Relaxed crystal structures

KInO2 (R-3m), relaxed in r2SCAN:
{"group": "R-3m", "cell": {"a": 3.31, "c": 18.308}, "sites": [["K", "3a", 0, 0, 0], ["In", "3b", 0, 0, 0.5], ["O", "6c", 0, 0, 0.2287]]}

BaSr2In6O12 (P-6), relaxed in r2SCAN:
{"group": "P-6", "cell": {"a": 9.996, "c": 3.313}, "sites": [["Ba", "1a", 0, 0, 0], ["Sr", "1c", "1/3", "2/3", 0], ["Sr", "1f", "2/3", "1/3", 0.5], ["In", "3j", 0.0016, 0.3506, 0], ["In", "3k", 0.3494, 0.3487, 0.5], ["O", "3j", 0.115, 0.8035, 0], ["O", "3j", 0.5223, 0.3969, 0], ["O", "3k", 0.1215, 0.52, 0.5], ["O", "3k", 0.2873, 0.104, 0.5]]}

BaCa2In6O12 (P-6), relaxed in r2SCAN:
{"group": "P-6", "cell": {"a": 9.907, "c": 3.249}, "sites": [["Ba", "1a", 0, 0, 0], ["Ca", "1c", "1/3", "2/3", 0], ["Ca", "1f", "2/3", "1/3", 0.5], ["In", "3j", 0.005, 0.3531, 0], ["In", "3k", 0.3525, 0.3482, 0.5], ["O", "3j", 0.1126, 0.8019, 0], ["O", "3j", 0.5316, 0.3975, 0], ["O", "3k", 0.1304, 0.5285, 0.5], ["O", "3k", 0.2859, 0.1017, 0.5]]}

BaSrCaIn6O12 (P-6), relaxed in r2SCAN:
{"group": "P-6", "cell": {"a": 9.96, "c": 3.281}, "sites": [["Ba", "1a", 0, 0, 0], ["Ca", "1c", "1/3", "2/3", 0], ["Sr", "1f", "2/3", "1/3", 0.5], ["In", "3j", 0.0064, 0.354, 0], ["In", "3k", 0.3492, 0.35, 0.5], ["O", "3j", 0.1126, 0.805, 0], ["O", "3j", 0.5229, 0.4002, 0], ["O", "3k", 0.133, 0.5287, 0.5], ["O", "3k", 0.2909, 0.1043, 0.5]]}

LiInGeO4 (Pnma), relaxed in r2SCAN:
{"group": "Pnma", "cell": {"a": 10.738, "b": 6.088, "c": 4.999}, "sites": [["Li", "4a", 0, 0, 0], ["In", "4c", 0.2282, 0.25, 0.4912], ["Ge", "4c", 0.4135, 0.25, 0.9395], ["O", "4c", 0.0599, 0.25, 0.712], ["O", "4c", 0.4064, 0.25, 0.2847], ["O", "8d", 0.166, 0.5317, 0.2721]]}
